Relaxed structures from a DFT study of Sc(CH3)Br2 adsorbed on Al/Sc-terminated Al3Sc(111)

They can include metastable forms and reference structures, such as a clean host or a free molecule. Learned potentials proposed many of the starting structures, and made any amorphous part.

A slab (Al48Br2CH3Sc17), relaxed in rev-vdW-DF2 with the first 32 atoms held:
71
Lattice="11.5808 0 0 -5.7904 10.0292 0 0 0 25" pbc="T T F"
Sc 0 0 6
Al 2.895 0 6
Sc 5.79 0 6
Al 8.686 0 6
Al -1.448 2.507 6
Al 1.448 2.507 6
Al 4.343 2.507 6
Al 7.238 2.507 6
Sc -2.895 5.015 6
Al 0 5.015 6
Sc 2.895 5.015 6
Al 5.79 5.015 6
Al -4.343 7.522 6
Al -1.448 7.522 6
Al 1.448 7.522 6
Al 4.343 7.522 6
Al 1.448 0.836 8.364
Al 4.343 0.836 8.364
Al 7.238 0.836 8.364
Al 10.133 0.836 8.364
Sc 0 3.343 8.364
Al 2.895 3.343 8.364
Sc 5.79 3.343 8.364
Al 8.686 3.343 8.364
Al -1.448 5.85 8.364
Al 1.448 5.85 8.364
Al 4.343 5.85 8.364
Al 7.238 5.85 8.364
Sc -2.895 8.358 8.364
Al 0 8.358 8.364
Sc 2.895 8.358 8.364
Al 5.79 8.358 8.364
Sc 2.873 1.66 10.677
Al 5.789 1.668 10.747
Sc 8.686 1.671 10.694
Al 4.323 4.19 10.735
Al 7.24 4.182 10.747
Sc -0.003 6.688 10.713
Sc 5.79 6.712 10.677
Al -0.01 1.726 10.776
Al -1.431 4.189 10.82
Al 1.423 4.183 10.844
Al -2.879 6.706 10.809
Al 2.879 6.706 10.844
Al -4.319 9.18 10.756
Al -1.457 9.17 10.809
Al 1.447 9.175 10.82
Al 4.291 9.175 10.775
Al 4.315 2.509 12.942
Al 5.775 5.038 12.942
Al 7.225 2.515 13.033
Sc 11.566 0.009 13.057
Al -1.418 2.516 13.198
Al 1.404 2.493 13.221
Al -4.337 7.59 13.164
Al 4.334 7.566 13.222
Al -2.951 9.991 13.165
Al 2.903 9.999 13.198
Sc 5.773 0.071 13.334
Al -0.004 5.003 13.293
Sc 8.615 4.994 13.334
Al -1.457 7.527 13.278
Al 1.455 7.531 13.293
Sc 2.992 4.959 13.407
Sc 5.561 3.477 15.265
H 2.7 5.12 15.713
C 3.66 4.564 15.812
Br 5.524 0.911 15.987
Br 7.764 4.793 15.988
H 3.383 3.684 16.435
H 4.279 5.24 16.445

A slab (Al48Br2CH3Sc17), relaxed in rev-vdW-DF2 with the first 32 atoms held:
71
Lattice="11.5808 0 0 -5.7904 10.0292 0 0 0 25" pbc="T T F"
Sc 0 0 6
Al 2.895 0 6
Sc 5.79 0 6
Al 8.686 0 6
Al -1.448 2.507 6
Al 1.448 2.507 6
Al 4.343 2.507 6
Al 7.238 2.507 6
Sc -2.895 5.015 6
Al 0 5.015 6
Sc 2.895 5.015 6
Al 5.79 5.015 6
Al -4.343 7.522 6
Al -1.448 7.522 6
Al 1.448 7.522 6
Al 4.343 7.522 6
Al 1.448 0.836 8.364
Al 4.343 0.836 8.364
Al 7.238 0.836 8.364
Al 10.133 0.836 8.364
Sc 0 3.343 8.364
Al 2.895 3.343 8.364
Sc 5.79 3.343 8.364
Al 8.686 3.343 8.364
Al -1.448 5.85 8.364
Al 1.448 5.85 8.364
Al 4.343 5.85 8.364
Al 7.238 5.85 8.364
Sc -2.895 8.358 8.364
Al 0 8.358 8.364
Sc 2.895 8.358 8.364
Al 5.79 8.358 8.364
Sc 2.893 1.675 10.683
Sc 8.686 1.671 10.714
Sc -0.011 6.693 10.683
Sc 5.786 6.686 10.683
Al 0.019 1.667 10.773
Al 5.775 1.678 10.793
Al -1.456 4.209 10.763
Al 1.405 4.159 10.763
Al 4.375 4.161 10.76
Al 7.224 4.189 10.793
Al 2.891 6.733 10.763
Al 1.417 9.185 10.763
Al 4.356 9.179 10.773
Al -2.905 6.716 10.852
Al -4.339 9.191 10.851
Al -1.478 9.187 10.852
Al -1.284 2.624 12.964
Sc 2.897 5.014 13.04
Al 2.876 9.829 12.964
Al 7.102 2.586 13.052
Al 1.485 2.534 13.22
Al 4.317 2.543 13.193
Al 0.04 5.031 13.188
Al 5.747 5.019 13.193
Al 1.453 7.479 13.188
Al 4.339 7.477 13.22
Sc 5.853 0.032 13.339
Sc 8.689 4.944 13.339
Al -1.477 7.539 13.268
Al -4.355 7.552 13.27
Al -2.927 10.025 13.269
Sc 11.453 0.074 13.365
Sc 8.834 1.587 15.139
C 10.726 0.495 15.744
H -5.682 9.97 15.653
Br 6.658 0.308 15.973
Br 8.851 4.11 15.974
H -0.585 1.376 16.368
H 4.309 9.85 16.368

A slab (Al48Br2CH3Sc17), relaxed in rev-vdW-DF2 with the first 32 atoms held:
71
Lattice="11.5808 0 0 -5.7904 10.0292 0 0 0 25" pbc="T T F"
Sc 0 0 6
Al 2.895 0 6
Sc 5.79 0 6
Al 8.686 0 6
Al -1.448 2.507 6
Al 1.448 2.507 6
Al 4.343 2.507 6
Al 7.238 2.507 6
Sc -2.895 5.015 6
Al 0 5.015 6
Sc 2.895 5.015 6
Al 5.79 5.015 6
Al -4.343 7.522 6
Al -1.448 7.522 6
Al 1.448 7.522 6
Al 4.343 7.522 6
Al 1.448 0.836 8.364
Al 4.343 0.836 8.364
Al 7.238 0.836 8.364
Al 10.133 0.836 8.364
Sc 0 3.343 8.364
Al 2.895 3.343 8.364
Sc 5.79 3.343 8.364
Al 8.686 3.343 8.364
Al -1.448 5.85 8.364
Al 1.448 5.85 8.364
Al 4.343 5.85 8.364
Al 7.238 5.85 8.364
Sc -2.895 8.358 8.364
Al 0 8.358 8.364
Sc 2.895 8.358 8.364
Al 5.79 8.358 8.364
Sc 2.88 1.668 10.7
Al 5.785 1.669 10.746
Sc 8.696 1.661 10.669
Al 4.331 4.183 10.746
Al 7.252 4.191 10.745
Sc -0.003 6.69 10.713
Sc 5.782 6.711 10.676
Al -0.002 1.727 10.772
Al -1.441 4.192 10.839
Al 1.415 4.185 10.831
Al -2.883 6.696 10.844
Al 2.874 6.71 10.817
Al -4.303 9.175 10.767
Al -1.46 9.17 10.825
Al 1.448 9.173 10.808
Al 4.304 9.177 10.762
Al 7.259 2.494 12.95
Al 5.783 5.031 12.943
Al 4.352 2.521 13.019
Sc 0.005 0.008 13.055
Al -1.407 2.495 13.18
Al 1.405 2.509 13.211
Al -4.338 7.579 13.185
Al 4.334 7.584 13.179
Al -2.919 9.996 13.202
Al 2.933 9.995 13.163
Sc 5.802 0.072 13.337
Al -0.018 5.005 13.289
Sc 2.959 4.994 13.348
Al -1.454 7.522 13.304
Al 1.454 7.541 13.272
Sc 8.569 4.952 13.502
Sc 5.972 3.447 15.27
H 8.965 4.151 15.725
H 8.064 5.709 15.721
C 7.947 4.602 15.791
Br 6.005 0.905 16.01
Br 3.787 4.757 16.006
H 7.679 4.451 16.858

A slab (Al48Br2CH3Sc17), relaxed in rev-vdW-DF2 with the first 32 atoms held:
71
Lattice="11.5808 0 0 -5.7904 10.0292 0 0 0 25" pbc="T T F"
Sc 0 0 6
Al 2.895 0 6
Sc 5.79 0 6
Al 8.686 0 6
Al -1.448 2.507 6
Al 1.448 2.507 6
Al 4.343 2.507 6
Al 7.238 2.507 6
Sc -2.895 5.015 6
Al 0 5.015 6
Sc 2.895 5.015 6
Al 5.79 5.015 6
Al -4.343 7.522 6
Al -1.448 7.522 6
Al 1.448 7.522 6
Al 4.343 7.522 6
Al 1.448 0.836 8.364
Al 4.343 0.836 8.364
Al 7.238 0.836 8.364
Al 10.133 0.836 8.364
Sc 0 3.343 8.364
Al 2.895 3.343 8.364
Sc 5.79 3.343 8.364
Al 8.686 3.343 8.364
Al -1.448 5.85 8.364
Al 1.448 5.85 8.364
Al 4.343 5.85 8.364
Al 7.238 5.85 8.364
Sc -2.895 8.358 8.364
Al 0 8.358 8.364
Sc 2.895 8.358 8.364
Al 5.79 8.358 8.364
Al -0.002 1.653 10.721
Al 5.795 1.697 10.738
Sc 8.678 1.659 10.686
Al -1.464 4.207 10.744
Sc -0.013 6.708 10.693
Sc 5.785 6.689 10.712
Sc 2.886 1.694 10.755
Al 1.407 4.173 10.788
Al 4.364 4.191 10.754
Al 7.203 4.172 10.818
Al -2.918 6.712 10.819
Al 2.896 6.711 10.784
Al -4.345 9.187 10.816
Al -1.501 9.181 10.776
Al 1.473 9.17 10.756
Al 4.332 9.165 10.792
Al -1.441 2.526 12.924
Al 4.487 2.522 13.067
Sc 2.888 4.972 13.13
Al 0.003 5.079 13.066
Sc 0.008 10.016 13.051
Al 1.537 2.491 13.236
Al 7.233 2.469 13.21
Al 1.47 7.519 13.25
Al -1.471 7.565 13.202
Al -2.893 9.984 13.216
Al 2.843 9.963 13.164
Sc -0.017 0.062 13.279
Sc -2.857 4.989 13.304
Al 5.792 4.997 13.264
Al -4.346 7.535 13.276
Al 4.333 7.514 13.275
C 2.258 3.294 15.166
H 2.945 4.172 15.245
Sc -0.334 3.197 15.287
H 2.865 2.438 15.511
Br -0.287 0.698 16.013
H 1.607 3.499 16.067
Br -2.306 4.678 16.062

A slab (Al48Br2CH3Sc17), relaxed in rev-vdW-DF2 with the first 32 atoms held:
71
Lattice="11.5808 0 0 -5.7904 10.0292 0 0 0 25" pbc="T T F"
Sc 0 0 6
Al 2.895 0 6
Sc 5.79 0 6
Al 8.686 0 6
Al -1.448 2.507 6
Al 1.448 2.507 6
Al 4.343 2.507 6
Al 7.238 2.507 6
Sc -2.895 5.015 6
Al 0 5.015 6
Sc 2.895 5.015 6
Al 5.79 5.015 6
Al -4.343 7.522 6
Al -1.448 7.522 6
Al 1.448 7.522 6
Al 4.343 7.522 6
Al 1.448 0.836 8.364
Al 4.343 0.836 8.364
Al 7.238 0.836 8.364
Al 10.133 0.836 8.364
Sc 0 3.343 8.364
Al 2.895 3.343 8.364
Sc 5.79 3.343 8.364
Al 8.686 3.343 8.364
Al -1.448 5.85 8.364
Al 1.448 5.85 8.364
Al 4.343 5.85 8.364
Al 7.238 5.85 8.364
Sc -2.895 8.358 8.364
Al 0 8.358 8.364
Sc 2.895 8.358 8.364
Al 5.79 8.358 8.364
Sc 2.884 1.67 10.699
Al 5.786 1.669 10.747
Sc 8.697 1.661 10.67
Al 4.331 4.184 10.747
Al 7.246 4.187 10.736
Sc -0.006 6.687 10.715
Sc 5.783 6.712 10.677
Al -0.001 1.725 10.775
Al -1.437 4.186 10.831
Al 1.419 4.184 10.829
Al -2.887 6.703 10.836
Al 2.874 6.71 10.816
Al -4.304 9.176 10.769
Al -1.458 9.173 10.822
Al 1.447 9.172 10.807
Al 4.305 9.177 10.763
Al 5.789 5.037 12.943
Al 4.358 2.525 13.023
Al 7.267 2.495 12.951
Sc 0.004 0.007 13.057
Al -1.412 2.5 13.205
Al 1.408 2.506 13.212
Al -4.339 7.568 13.211
Al 4.332 7.586 13.175
Al -2.921 9.996 13.2
Al 2.934 9.992 13.16
Sc 5.801 0.07 13.339
Al -0.023 5 13.289
Sc 2.959 4.994 13.347
Al -1.461 7.516 13.305
Al 1.454 7.54 13.264
Sc 8.581 4.957 13.395
Sc 6.012 3.472 15.268
H -2.717 5.125 15.701
C 7.905 4.57 15.813
Br 6.006 0.906 15.994
Br 3.797 4.774 15.989
H 8.188 3.697 16.443
H 7.291 5.251 16.444
